Relaxed surfaces of Li2Cr2O7 (P-1)

Miller indices refer to the conventional cell with roughly a = 6.5 Å, b = 5.9 Å, c = 9.3 Å, alpha = 50.4°, beta = 100.2°, gamma = 78.2°. A slab's termination, or an adsorbate's site, needn't be the most stable one. Unless it was free, the lattice is the bulk crystal's, which may come from another functional.

A (101) slab (16 Cr, 16 Li and 56 O atoms), relaxed in r2SCAN+rVV10:
88
Lattice="5.8182 0 0 1.2092 11.431 0 0 0 34.054" pbc="T T F"
O 2.783 9.747 7.171
Cr 2.519 10.276 8.62
O 6.883 10.949 8.749
O 3.7 11.31 9.107
O 2.545 8.878 9.735
Li 5.431 10.831 9.99
Li 2.368 1.606 10.054
O 5.306 3.299 10.594
O 2.456 3.493 10.881
O 4.01 1.048 11.017
O 0.868 1.184 11.272
Cr 5.283 1.986 11.438
Cr 2.223 9.082 11.424
O 6.545 9.71 11.586
O 3.387 10.069 12.004
O 2.349 7.658 12.131
Cr 2.309 4.096 12.349
O 0.94 4.892 12.538
Li 2.056 0.46 12.791
O 3.575 5.024 12.771
Li 5.112 9.676 13.079
O 5.085 2.391 13.169
O 2.247 2.704 13.474
Li 3.351 6.838 13.6
O 3.751 0.06 13.804
Li 5.241 4.5 13.773
O 0.546 0.183 14.04
Cr 5.006 0.98 14.258
O 6.391 8.64 14.273
O 5.112 6.354 14.635
O 3.655 8.816 14.61
O 1.956 6.506 14.957
Cr 6.365 7.286 15.096
Cr 2.066 3.062 15.197
O 0.649 3.815 15.393
O 3.327 3.992 15.644
O 4.841 1.479 15.777
O 2.08 1.676 15.965
Cr 3.465 9.355 16.113
O 2.07 10.095 16.309
Li 3.228 5.787 16.506
O 4.686 10.32 16.554
Li 4.99 3.367 16.802
O 6.177 7.667 16.82
O 3.429 7.956 17.234
Li 3.408 0.825 17.252
O 4.921 5.302 17.5
Li 6.378 9.836 17.548
O 1.718 5.527 17.745
Cr 6.142 6.267 17.941
O 0.499 2.516 18.089
O 3.557 2.713 18.277
O 5.07 0.199 18.41
O 1.93 0.377 18.661
Cr 0.513 1.13 18.856
Cr 3.242 8.337 18.957
O 1.832 9.116 19.097
O 5.952 6.807 19.444
O 4.494 9.268 19.419
Cr 3.391 3.212 19.795
O 3.215 6.983 19.781
O 2.033 4.009 20.014
O 4.646 4.131 20.25
Li 4.365 11.123 20.281
Li 6.256 8.784 20.454
O 0.332 1.488 20.579
O 3.313 1.8 20.885
Li 4.495 5.946 20.975
Li 0.523 3.732 21.263
O 6.032 10.598 21.283
O 2.849 10.731 21.516
Cr 0.27 0.096 21.705
O 1.439 7.965 21.923
O 6.219 5.554 22.05
O 3.061 5.913 22.468
Cr 3.114 2.206 22.616
Cr 1.565 6.54 22.63
O 1.711 3.007 22.782
O 4.388 3.143 23.037
O 0.124 0.699 23.173
O 3.091 0.893 23.459
Li 6.029 2.585 24
Li 4.175 4.792 24.064
O 1.244 6.745 24.319
O 5.906 4.312 24.947
O 2.724 4.674 25.305
Cr 1.269 5.346 25.434
O 1.005 5.876 26.883

A (001) slab (8 Cr, 8 Li and 28 O atoms), relaxed in r2SCAN+rVV10:
44
Lattice="5.8182 0 0 1.2628 6.3896 0 0 0 26.2807" pbc="T T F"
O 5.091 2.264 7.179
O 2.268 2.594 7.232
Li 2.179 0.587 7.668
O 6.59 4.673 7.858
O 3.408 4.94 7.869
Cr 2.157 3.924 8.108
Cr 5.085 1.646 8.614
O 3.784 0.659 8.81
O 0.675 0.891 8.892
Li 5.079 5.057 9.151
O 4.96 2.964 9.813
O 2.16 3.394 9.819
Li 2.03 1.234 10.533
O 6.452 5.41 10.826
O 3.332 5.645 10.87
Cr 2.043 4.66 11.058
Cr 4.951 2.423 11.52
O 3.699 1.415 11.7
O 0.506 1.654 11.745
Li 4.99 5.832 12.248
O 4.823 3.705 12.485
O 2.072 3.956 12.476
O 6.326 5.896 13.805
O 3.575 6.147 13.796
Li 3.407 4.02 14.032
O 0.81 1.809 14.535
O 3.436 2.048 14.581
Cr 2.184 1.039 14.76
Cr 6.354 5.192 15.223
O 5.065 4.207 15.411
O 1.946 4.443 15.454
Li 5.105 2.228 15.748
O 4.975 0.069 16.461
O 2.175 0.498 16.467
Li 3.319 4.795 17.13
O 0.642 2.572 17.388
O 3.35 2.804 17.47
Cr 2.05 1.816 17.667
Cr 6.24 5.929 18.172
O 4.99 4.912 18.412
O 1.808 5.18 18.423
Li 4.955 2.876 18.613
O 4.867 0.869 19.048
O 2.043 1.198 19.101

A (211) slab (20 Cr, 20 Li and 70 O atoms), relaxed in r2SCAN+rVV10:
110
Lattice="7.2417 0 0 2.6591 11.8897 0 0 0 32.5344" pbc="T T F"
O 9.272 10.456 7.32
O 1.791 7.944 8.076
Cr 2.3 9.424 8.466
O 4.065 9.301 8.736
Li 2.499 6.402 8.874
O 4.267 6.723 9.635
O 1.396 5.156 9.753
O 8.905 9.911 9.892
O 6.283 3.214 9.988
Cr 4.695 8.27 9.975
O 6.274 8.456 9.993
Li 5.188 4.901 10.174
O 6.09 0.788 11.022
Cr 6.674 2.263 11.214
O 6.533 5.78 11.21
Cr 8.122 5.753 11.15
Li 7.756 8.909 11.154
O 1.197 2.098 11.337
O 3.851 4.111 11.304
O 8.736 7.246 11.347
Li 9.682 10.987 11.328
O 4.052 8.778 11.379
O 1.456 4.752 12.49
O 4.045 11.524 12.481
O 3.46 1.269 12.582
O 6.184 2.899 12.626
O 8.624 9.999 12.64
Cr 1.879 1.179 12.66
Cr 3.24 4.674 12.67
Li 2.816 7.908 12.774
O 3.719 6.177 12.894
O 6.376 8.198 12.94
Li 5.016 9.777 12.928
Li 4.838 2.111 13.914
O 3.598 3.725 13.928
O 1.337 1.853 14.046
Li 7.192 4.032 13.994
O 6.473 10.719 14.005
Cr 8.056 10.733 13.985
O 5.956 0.349 14.114
O 6.228 5.794 14.058
Cr 6.727 7.295 14.226
O 3.747 9.007 14.193
O 8.502 7.206 14.363
O 6.064 3.171 15.441
O 8.657 9.828 15.386
Li 7.399 1.125 15.502
O 1.358 4.744 15.523
Cr 3.195 9.716 15.54
Li 2.496 2.985 15.57
O 6.156 7.946 15.598
O 3.724 11.213 15.637
O 3.768 1.27 15.683
Cr 1.863 6.262 15.744
O 3.443 6.334 15.717
O 3.885 3.799 16.818
Cr 5.465 3.871 16.791
O 1.171 2.187 16.937
O 3.56 8.863 16.851
O 6.263 10.81 16.897
Cr 4.133 0.417 16.994
O 5.97 5.389 17.011
Li 4.832 7.148 16.964
Li 7.17 9.009 17.032
O 5.912 0.305 17.149
O 8.506 6.962 17.093
O 6.067 2.927 18.172
O 3.581 1.126 18.341
Cr 7.842 2.838 18.308
O 8.613 9.784 18.421
O 1.099 4.339 18.476
Li 7.377 6.101 18.54
O 5.99 8.28 18.489
O 3.514 11.304 18.53
Cr 9.172 11.29 18.549
O 3.73 6.408 18.606
Li 2.489 8.023 18.62
Li 2.312 0.357 19.606
O 0.952 1.935 19.595
O 3.609 3.956 19.641
Li 4.512 2.225 19.761
O 5.945 0.134 19.894
Cr 4.088 5.46 19.864
O 8.386 7.234 19.908
Cr 5.449 8.955 19.875
O 5.872 5.381 20.044
O 3.868 8.864 19.952
O 5.942 10.499 20.053
O 3.276 1.355 21.155
O 5.833 2.887 21.187
O 3.477 6.023 21.231
O 6.131 8.036 21.197
Li 7.547 11.036 21.206
O 8.036 4.354 21.325
Cr 7.896 7.87 21.321
Li 6.813 1.224 21.38
Cr 6.448 4.381 21.384
O 8.48 9.345 21.512
Li 2.14 5.232 22.36
O 1.054 1.677 22.541
O 8.286 6.919 22.546
O 5.664 0.222 22.643
Cr 2.633 1.863 22.56
O 5.932 4.977 22.781
O 3.061 3.41 22.9
Li 4.829 3.731 23.66
O 3.263 0.832 23.798
Cr 5.028 0.709 24.068
O 5.537 2.189 24.459
O 7.957 11.567 25.215

A (10-1) slab (8 Cr, 8 Li and 28 O atoms), relaxed in r2SCAN+rVV10:
44
Lattice="5.8182 0 0 -1.3164 7.4743 0 0 0 26.6898" pbc="T T F"
O 0.712 3.349 6.99
O 1.023 5.913 7.763
O 2.767 1.108 8.323
Cr 0.66 4.26 8.258
O 4.987 4.214 8.947
Li 3.506 2.81 8.976
Cr 1.103 7.171 8.992
O 1.853 3.84 9.301
O -0.334 7.174 9.703
Li 4.064 5.833 9.88
O 2.267 6.736 10.046
O 3.588 2.265 10.92
O 0.393 2.093 11.073
Li 1.891 3.408 11.241
O 3.755 5.121 11.687
Cr 4.851 1.916 11.874
O 0.611 4.973 11.856
Li 2.061 6.428 12.052
O 4.736 0.45 12.528
Cr -0.787 4.818 12.654
O 1.975 0.328 12.75
O 4.896 3.13 13.186
O 2.077 2.938 13.504
O -0.819 5.74 13.94
Cr 1.942 1.25 14.036
O 2.238 5.617 14.162
Li 3.597 7.114 14.638
O 0.544 1.094 14.834
Cr 2.123 4.151 14.816
O 3.219 0.947 15.003
Li 5.082 2.659 15.449
O 0.763 3.974 15.617
O 3.386 3.802 15.769
O 3.391 6.806 16.644
Li 2.91 0.235 16.81
O 0.173 6.368 16.986
O 5.121 2.228 17.389
O 1.987 1.854 17.743
Li 3.467 3.257 17.714
Cr 4.555 6.371 17.698
Cr 0.495 1.807 18.432
O 4.207 4.96 18.367
O 0.133 0.155 18.927
O 0.444 2.718 19.7

A (104) slab (36 Cr, 36 Li and 126 O atoms), relaxed in r2SCAN+rVV10:
198
Lattice="5.8182 0 0 -0.8205 29.245 0 0 0 32.7693" pbc="T T F"
O 0.753 26.166 7.195
O 4.867 27.875 8.224
Cr 0.499 27.191 8.351
O 1.687 28.325 8.421
O 5.324 2.818 8.505
Li 2.395 1.045 8.639
O 2.478 3.118 8.664
Li 3.42 28.219 9.434
O 4.03 0.889 9.741
O 0.944 5.007 9.691
Cr 5.308 1.912 9.776
Cr 2.331 4.225 9.803
O 3.575 5.277 9.813
O 0.892 1.105 9.912
O 0.518 26.298 9.899
O 0.637 9.049 9.963
Li 3.545 7.298 10.07
O 3.627 9.347 10.105
Li 5.252 5.105 11.023
O 5.116 2.927 11.234
O 5.16 7.104 11.172
Cr 0.628 8.122 11.22
O 2.115 11.228 11.168
O 2.039 7.328 11.331
Cr 3.498 10.44 11.26
O 4.747 11.486 11.268
O 4.527 27.762 11.316
O 2.295 3.338 11.355
O 1.855 15.251 11.426
Cr 0.203 27.114 11.395
Li 4.754 13.504 11.533
Li 2.099 0.983 11.585
O 4.851 15.548 11.583
O 1.372 28.242 11.56
Li 0.603 11.303 12.506
O 0.551 13.309 12.636
O 3.35 17.439 12.636
O 0.327 26.053 12.579
O 3.787 0.99 12.687
O 0.467 9.129 12.687
Cr 1.841 14.324 12.683
Cr 4.728 16.644 12.734
O 0.166 17.682 12.743
Li 3.081 28.274 12.735
O 0.585 1.181 12.839
Cr 5.047 2.007 12.766
Cr 2.123 4.281 12.845
O 0.707 5.051 12.766
O 3.478 9.539 12.807
O 3.252 13.53 12.798
O 3.395 5.296 12.918
O 3.14 21.411 12.858
Li 3.331 7.293 13.02
Li 0.19 19.684 13.014
O 0.325 21.705 13.105
O 4.898 3.022 14.001
Li 1.841 17.491 13.969
O 2.136 3.263 14.061
O 1.822 19.493 14.097
Cr 3.103 20.515 14.137
O 4.639 23.631 14.085
Li 5.038 5.159 14.247
O 5.001 7.193 14.167
Cr 0.434 8.216 14.228
O 1.919 11.263 14.233
O 1.687 15.333 14.15
Cr 0.19 22.829 14.226
O 1.452 23.85 14.235
O 4.338 27.735 14.227
O 1.805 7.412 14.288
Cr 3.332 10.487 14.302
O 4.702 15.75 14.285
O 4.516 19.73 14.296
Li 1.29 25.869 14.287
O 4.611 11.495 14.361
O 1.603 28.028 14.439
Li 4.55 13.492 14.485
Li 3.123 23.741 15.34
O 3.045 25.769 15.437
O 0.848 0.627 15.516
O 0.289 9.24 15.46
O 3.35 9.477 15.522
Cr 4.307 26.796 15.506
Li 3.434 2.966 15.591
O 0.403 13.395 15.631
O 2.926 21.557 15.579
Cr 1.415 29.1 15.626
O 3.466 0.905 15.671
Li 0.439 11.356 15.714
Cr 1.653 14.419 15.692
O 3.147 17.478 15.713
O -0.105 26.016 15.668
O 0.536 4.86 15.772
O 3.598 5.095 15.85
O 3.026 13.619 15.753
Cr 4.557 16.697 15.781
O 0.145 21.988 15.816
O 0.017 17.707 15.851
Li -0.053 19.7 15.99
Li 5.158 0.843 16.779
O 5.088 2.836 16.918
O 1.506 15.448 16.92
Cr 0.548 3.846 16.989
O 2.079 6.924 17.016
O 4.569 15.683 16.997
O 4.14 27.8 16.953
O 1.958 3.065 17.057
Cr 3.452 6.124 17.078
O 4.702 7.148 17.138
Li 4.665 9.188 17.055
O 1.639 19.638 17.098
Cr 2.869 20.688 17.143
O 4.389 23.772 17.101
O 1.755 11.066 17.247
Li 1.671 17.577 17.178
O 1.358 28.231 17.19
O 4.816 11.303 17.309
O 4.257 19.917 17.253
Cr -0.023 22.992 17.263
O 1.239 24.02 17.332
Li 1.162 26.047 17.429
Li 0.555 7.051 18.284
O 2.681 21.76 18.33
O 0.494 9.048 18.409
O 0.589 0.813 18.473
O 0.403 4.793 18.484
O 3.186 9.28 18.536
Cr 1.773 10.056 18.467
Cr 4.671 12.327 18.541
O 3.3 13.131 18.481
Li 0.067 15.384 18.523
O -0.053 22.054 18.542
Li 2.995 23.919 18.482
O 2.832 25.939 18.534
Cr 4.094 26.96 18.543
Cr 2.002 0.028 18.633
O 3.418 5.21 18.619
O 0.104 13.35 18.602
O 3.283 1.05 18.673
O 2.969 17.28 18.708
O -0.354 26.157 18.685
Li 3.264 3.052 18.8
O 0.207 17.521 18.768
Li 1.774 13.25 19.749
O 3.96 28.083 19.665
Li 4.914 0.859 19.755
O 1.71 15.248 19.851
Cr 2.982 16.262 19.924
O 4.52 19.362 19.93
O 1.144 28.377 19.911
O 4.939 2.861 20.026
Cr 0.376 3.899 20.035
O 1.853 7.013 19.971
O 1.627 11.004 19.962
O 4.398 15.492 20.003
Cr 0.058 18.536 20.003
Li 1.204 21.514 20.034
O 1.755 3.105 20.134
Cr 3.264 6.219 20.086
O 4.554 7.235 20.133
O 4.637 11.414 20.082
O 1.318 19.554 20.082
O 3.958 23.735 20.19
Li 4.502 9.24 20.264
O 0.253 4.996 21.187
Li 0.351 7.039 21.237
Li 3.006 19.56 21.185
O 2.913 21.547 21.209
O 3.249 5.292 21.343
O 3.066 13.215 21.438
O 2.81 17.205 21.414
Cr 4.082 22.674 21.374
O 0.358 9.057 21.501
Cr 1.607 10.103 21.51
Cr 4.477 12.421 21.55
O -0.011 17.616 21.535
O -0.243 22.026 21.453
O 2.99 9.315 21.602
O -0.055 13.44 21.597
Li -0.147 15.438 21.747
O 1.478 11.196 22.664
Li 1.56 13.245 22.699
O 4.468 11.494 22.806
O 4.213 19.438 22.857
O 3.766 23.491 22.87
O 1.53 15.266 22.957
Cr 2.774 16.318 22.966
Cr -0.203 18.631 22.993
O 1.075 19.654 23.028
O 4.16 15.536 23.079
Li 0.865 21.569 23.335
O 2.627 17.425 24.105
Li 2.71 19.498 24.13
O -0.219 17.726 24.264
O 2.597 21.463 24.348
Cr 3.785 22.597 24.419
O -0.583 21.914 24.545
O 3.531 23.622 25.575

A (10-1) slab (12 Cr, 12 Li and 42 O atoms), relaxed in r2SCAN+rVV10 with the first 30 atoms held:
66
Lattice="5.8182 0 0 -1.3164 7.4743 0 0 0 32.3522" pbc="T T F"
O 4.788 0.419 12.544
Cr -0.835 4.796 12.61
O 2.028 0.339 12.802
O 4.892 3.109 13.17
O 2.082 2.959 13.52
O -0.872 5.729 13.887
Cr 1.99 1.272 14.08
O 2.186 5.649 14.145
Li 3.614 7.133 14.564
Cr 2.066 4.19 14.817
O 0.585 1.112 14.857
O 3.286 1.004 15.04
Li 4.983 2.681 15.369
O 0.687 3.999 15.589
O 3.319 3.869 15.788
O 3.601 6.712 16.564
O 0.415 6.582 16.763
Li 3.254 0.427 16.983
O 4.951 2.103 17.312
O 1.833 1.996 17.496
Cr -0.964 6.392 17.535
Li 3.307 3.449 17.788
O 4.734 4.933 18.207
Cr 0.428 1.836 18.272
O 1.975 4.853 18.465
O 0.337 0.149 18.832
O 2.028 7.473 19.183
O 0.39 2.769 19.55
Cr 1.937 5.786 19.742
O 3.449 2.689 19.808
O 0.735 3.315 6.998
O 1.015 5.882 7.767
O 2.727 1.082 8.316
Cr 0.671 4.226 8.265
O 4.996 4.168 8.947
Li 3.51 2.766 8.973
Cr 1.07 7.146 8.99
O 1.869 3.82 9.309
O -0.373 7.138 9.689
Li 4.019 5.793 9.848
O 2.232 6.728 10.053
O 3.624 2.207 10.91
O 0.432 2.073 11.084
Li 1.928 3.411 11.259
O 3.69 5.065 11.652
O 0.557 4.972 11.81
Cr 4.886 1.88 11.872
Li 2.036 6.421 12.062
Li 4.884 4.161 20.291
Cr 3.351 1.228 20.48
O 0.545 5.609 20.542
O 3.23 5.517 20.701
Li -0.826 7.171 21.094
O 1.986 1.035 21.268
O 4.612 0.901 21.442
O 4.688 3.854 22.3
Li 2.901 4.789 22.504
O 1.475 3.444 22.663
O -0.767 6.762 23.043
Li 4.726 0.342 23.379
Cr 0.032 3.436 23.362
O 1.925 6.414 23.405
O -0.309 2.025 24.036
Cr 0.431 6.355 24.087
O 0.087 4.7 24.585
O 0.367 7.267 25.354
